Relaxed crystal structures

Y3GaTe2 (Immm), relaxed in HSE06:
{"group": "Immm", "cell": {"a": 4.178, "b": 6.075, "c": 13.313}, "sites": [["Y", "2a", 0, 0, 0], ["Y", "4i", 0, 0, 0.3483], ["Ga", "2d", 0.5, 0, 0.5], ["Te", "4j", 0.5, 0, 0.1735]]}

Y3GaTe2 (C2/m), relaxed in HSE06:
{"group": "C2/m", "cell": {"a": 7.439, "b": 12.884, "c": 7.538, "beta": 109.2}, "sites": [["Ga", "4g", 0, 0.1681, 0], ["Te", "2b", 0, 0.5, 0], ["Te", "2c", 0, 0, 0.5], ["Te", "4h", 0, 0.6595, 0.5], ["Y", "4i", 0.223, 0, 0.2238], ["Y", "8j", 0.2521, 0.3245, 0.2289]]}
